Relaxed structures: Fm-3m Pt(111) on P-3m1 ZrTe2(0001)

19 cells of Pt(111) on 9 of ZrTe2(0001), with [5-3-2] along [11-20]; the film is strained by −1.4% and −1.4% in the plane and +2.0% along its normal. The learned potential PET-MAD placed the film on the substrate, for up to three pairs of terminations. DFT then relaxed up to 6 Å on each side of the interface, with the rest of the substrate held and the rest of the film rigid, and the same atoms of each slab alone.

The interface (Pt114Te36Zr18), relaxed in r2SCAN+rVV10:
168
Lattice="11.9655 0 0 -5.9828 10.3625 0 0 0 38.4" pbc="T T F"
Te 1.988 1.147 7.023
Te 5.976 1.147 7.023
Te 9.965 1.147 7.023
Te -0.006 4.601 7.023
Te 3.982 4.601 7.023
Te 7.971 4.601 7.023
Te -2.001 8.055 7.023
Te 1.988 8.055 7.023
Te 5.976 8.055 7.023
Zr 1.981 3.439 8.791
Zr 5.969 3.439 8.791
Zr 9.958 3.439 8.791
Zr -0.013 6.893 8.791
Zr 3.975 6.893 8.791
Zr 7.964 6.893 8.791
Zr -2.007 10.347 8.791
Zr 1.981 10.347 8.791
Zr 5.97 10.347 8.791
Te -0.012 2.299 10.553
Te 3.977 2.299 10.553
Te 7.965 2.299 10.553
Te -2.006 5.753 10.553
Te 1.982 5.753 10.553
Te 5.971 5.753 10.553
Te -4 9.207 10.553
Te -0.012 9.207 10.553
Te 3.977 9.207 10.553
Te 3.981 4.6 13.715
Te 1.975 8.048 13.719
Te 5.968 8.066 13.718
Te 5.974 1.124 13.78
Te 9.97 1.136 13.796
Te 1.996 1.175 13.78
Te -0.013 4.625 13.79
Te 7.94 4.601 13.789
Te -2.039 8.067 13.776
Zr 3.977 6.902 15.45
Zr 3.968 0.002 15.519
Zr 5.924 3.447 15.498
Zr 2.029 3.49 15.509
Zr 9.948 3.458 15.512
Zr -0.012 6.946 15.499
Zr 7.909 6.94 15.511
Zr 1.972 10.297 15.505
Zr 5.997 10.333 15.501
Te 0.018 2.312 17.231
Te 7.941 2.26 17.235
Te -2.038 5.788 17.242
Te 5.925 5.728 17.315
Te 1.977 5.817 17.302
Te 4.015 9.179 17.29
Te 3.944 2.292 17.368
Te -3.986 9.198 17.365
Te -0.021 9.238 17.371
Pt 5.498 0.187 19.786
Pt 2.986 1.315 19.789
Pt 7.714 1.863 19.788
Pt 0.429 2.389 19.788
Pt 5.175 2.931 19.777
Pt 2.637 4.027 19.845
Pt 4.886 5.672 19.772
Pt -2.374 6.184 19.789
Pt 2.331 6.727 19.772
Pt -0.177 7.846 19.782
Pt 4.528 8.41 19.77
Pt -2.712 8.939 19.786
Pt -5.209 10.023 19.782
Pt 10.218 0.751 19.877
Pt 9.901 3.479 19.905
Pt 7.379 4.571 19.857
Pt 0.139 5.117 19.881
Pt 7.071 7.284 19.851
Pt 2.04 9.495 19.863
Pt 7.072 0.383 22.142
Pt -0.158 0.909 22.14
Pt 4.557 1.455 22.134
Pt 2.025 2.566 22.134
Pt 6.732 3.105 22.128
Pt 4.241 4.202 22.134
Pt -0.799 6.403 22.144
Pt 3.922 6.924 22.089
Pt -3.321 7.465 22.133
Pt 1.402 8.001 22.14
Pt 6.114 8.565 22.136
Pt -1.135 9.109 22.131
Pt -3.63 10.212 22.139
Pt 9.266 2.014 22.193
Pt -0.487 3.648 22.19
Pt 8.954 4.749 22.184
Pt 1.722 5.282 22.186
Pt 6.439 5.843 22.183
Pt 3.597 9.647 22.187
Pt 3.913 0.034 24.447
Pt 1.395 1.126 24.437
Pt 6.117 1.667 24.434
Pt 3.602 2.757 24.434
Pt 5.801 4.394 24.445
Pt 3.294 5.489 24.439
Pt 0.764 6.58 24.45
Pt 5.479 7.129 24.441
Pt -1.76 7.671 24.435
Pt 2.968 8.2 24.441
Pt -4.274 8.763 24.435
Pt 0.446 9.3 24.435
Pt 5.174 9.848 24.448
Pt 8.629 0.574 24.464
Pt -1.121 2.209 24.456
Pt 8.313 3.305 24.451
Pt 1.086 3.846 24.46
Pt -1.438 4.949 24.454
Pt 8.006 6.041 24.46
Pt 5.483 0.232 26.731
Pt 10.206 0.777 26.731
Pt 2.964 1.322 26.731
Pt 7.687 1.868 26.731
Pt 0.444 2.413 26.731
Pt 5.168 2.959 26.731
Pt 9.891 3.504 26.731
Pt 2.649 4.049 26.731
Pt 7.372 4.595 26.731
Pt 0.13 5.14 26.731
Pt 4.853 5.686 26.731
Pt -2.389 6.231 26.731
Pt 2.334 6.776 26.731
Pt 7.057 7.322 26.731
Pt -0.185 7.867 26.731
Pt 4.538 8.412 26.731
Pt -2.704 8.958 26.731
Pt 2.019 9.503 26.731
Pt -5.223 10.049 26.731
Pt 7.057 0.411 29.027
Pt -0.185 0.956 29.027
Pt 4.538 1.502 29.027
Pt 9.261 2.047 29.027
Pt 2.019 2.593 29.027
Pt 6.742 3.138 29.027
Pt -0.5 3.683 29.027
Pt 4.223 4.229 29.027
Pt 8.946 4.774 29.027
Pt 1.704 5.32 29.027
Pt 6.427 5.865 29.027
Pt -0.815 6.41 29.027
Pt 3.908 6.956 29.027
Pt -3.334 7.501 29.027
Pt 1.389 8.046 29.027
Pt 6.112 8.592 29.027
Pt -1.13 9.137 29.027
Pt 3.593 9.683 29.027
Pt -3.649 10.228 29.027
Pt 3.907 0.049 31.363
Pt 8.63 0.595 31.363
Pt 1.388 1.14 31.363
Pt 6.111 1.685 31.363
Pt -1.131 2.231 31.363
Pt 3.592 2.776 31.363
Pt 8.315 3.322 31.363
Pt 1.073 3.867 31.363
Pt 5.796 4.412 31.363
Pt -1.446 4.958 31.363
Pt 3.277 5.503 31.363
Pt 8 6.048 31.363
Pt 0.758 6.594 31.363
Pt 5.481 7.139 31.363
Pt -1.761 7.685 31.363
Pt 2.962 8.23 31.363
Pt -4.28 8.775 31.363
Pt 0.443 9.321 31.363
Pt 5.166 9.866 31.363

The strained slab of Fm-3m Pt(111) alone (Pt114), relaxed in r2SCAN+rVV10:
114
Lattice="11.9655 0 0 -5.9828 10.3625 0 0 0 25.6" pbc="T T F"
Pt 5.494 0.21 7.051
Pt 10.217 0.755 7.052
Pt 2.975 1.301 7.052
Pt 7.698 1.846 7.052
Pt 0.456 2.392 7.051
Pt 5.179 2.937 7.052
Pt 9.902 3.483 7.052
Pt 2.66 4.028 7.052
Pt 7.383 4.573 7.052
Pt 0.141 5.119 7.052
Pt 4.864 5.664 7.052
Pt -2.378 6.209 7.051
Pt 2.345 6.755 7.052
Pt 7.068 7.3 7.052
Pt -0.174 7.846 7.052
Pt 4.549 8.391 7.052
Pt -2.693 8.936 7.052
Pt 2.03 9.482 7.052
Pt -5.212 10.027 7.052
Pt 7.063 0.368 9.373
Pt -0.179 0.913 9.373
Pt 4.544 1.458 9.373
Pt 9.268 2.004 9.373
Pt 2.025 2.549 9.373
Pt 6.749 3.095 9.373
Pt -0.494 3.64 9.373
Pt 4.23 4.185 9.373
Pt 8.953 4.731 9.373
Pt 1.711 5.276 9.373
Pt 6.434 5.822 9.373
Pt -0.808 6.367 9.373
Pt 3.914 6.912 9.373
Pt -3.327 7.458 9.373
Pt 1.395 8.003 9.373
Pt 6.119 8.548 9.373
Pt -1.123 9.094 9.373
Pt 3.6 9.639 9.373
Pt -3.643 10.185 9.373
Pt 3.914 0.006 11.664
Pt 8.638 0.552 11.664
Pt 1.395 1.097 11.664
Pt 6.119 1.643 11.664
Pt -1.123 2.188 11.664
Pt 3.6 2.733 11.664
Pt 8.323 3.279 11.664
Pt 1.081 3.824 11.664
Pt 5.804 4.37 11.665
Pt -1.438 4.915 11.664
Pt 3.285 5.46 11.664
Pt 8.008 6.006 11.664
Pt 0.766 6.551 11.664
Pt 5.489 7.096 11.665
Pt -1.753 7.642 11.664
Pt 2.97 8.187 11.664
Pt -4.272 8.733 11.664
Pt 0.451 9.278 11.664
Pt 5.174 9.823 11.664
Pt 5.493 0.195 13.947
Pt 10.216 0.74 13.947
Pt 2.974 1.285 13.947
Pt 7.697 1.831 13.947
Pt 0.455 2.376 13.947
Pt 5.178 2.922 13.947
Pt 9.902 3.467 13.947
Pt 2.659 4.012 13.947
Pt 7.382 4.558 13.947
Pt 0.14 5.103 13.947
Pt 4.863 5.648 13.947
Pt -2.379 6.194 13.947
Pt 2.344 6.739 13.947
Pt 7.068 7.285 13.947
Pt -0.175 7.83 13.947
Pt 4.548 8.376 13.947
Pt -2.694 8.921 13.947
Pt 2.029 9.466 13.947
Pt -5.213 10.012 13.947
Pt 7.068 0.374 16.243
Pt -0.175 0.919 16.243
Pt 4.549 1.465 16.243
Pt 9.272 2.01 16.243
Pt 2.03 2.556 16.243
Pt 6.753 3.101 16.243
Pt -0.489 3.646 16.243
Pt 4.234 4.192 16.243
Pt 8.957 4.737 16.243
Pt 1.715 5.283 16.243
Pt 6.438 5.828 16.243
Pt -0.804 6.373 16.243
Pt 3.919 6.919 16.243
Pt -3.323 7.464 16.243
Pt 1.4 8.009 16.243
Pt 6.123 8.555 16.243
Pt -1.119 9.1 16.243
Pt 3.604 9.646 16.243
Pt -3.638 10.191 16.243
Pt 3.917 0.012 18.579
Pt 8.64 0.558 18.579
Pt 1.398 1.103 18.579
Pt 6.121 1.648 18.579
Pt -1.121 2.194 18.579
Pt 3.602 2.739 18.579
Pt 8.326 3.285 18.579
Pt 1.083 3.83 18.579
Pt 5.806 4.375 18.579
Pt -1.436 4.921 18.579
Pt 3.287 5.466 18.579
Pt 8.011 6.011 18.579
Pt 0.768 6.557 18.579
Pt 5.492 7.102 18.579
Pt -1.751 7.648 18.579
Pt 2.973 8.193 18.579
Pt -4.27 8.739 18.579
Pt 0.454 9.284 18.579
Pt 5.177 9.829 18.579
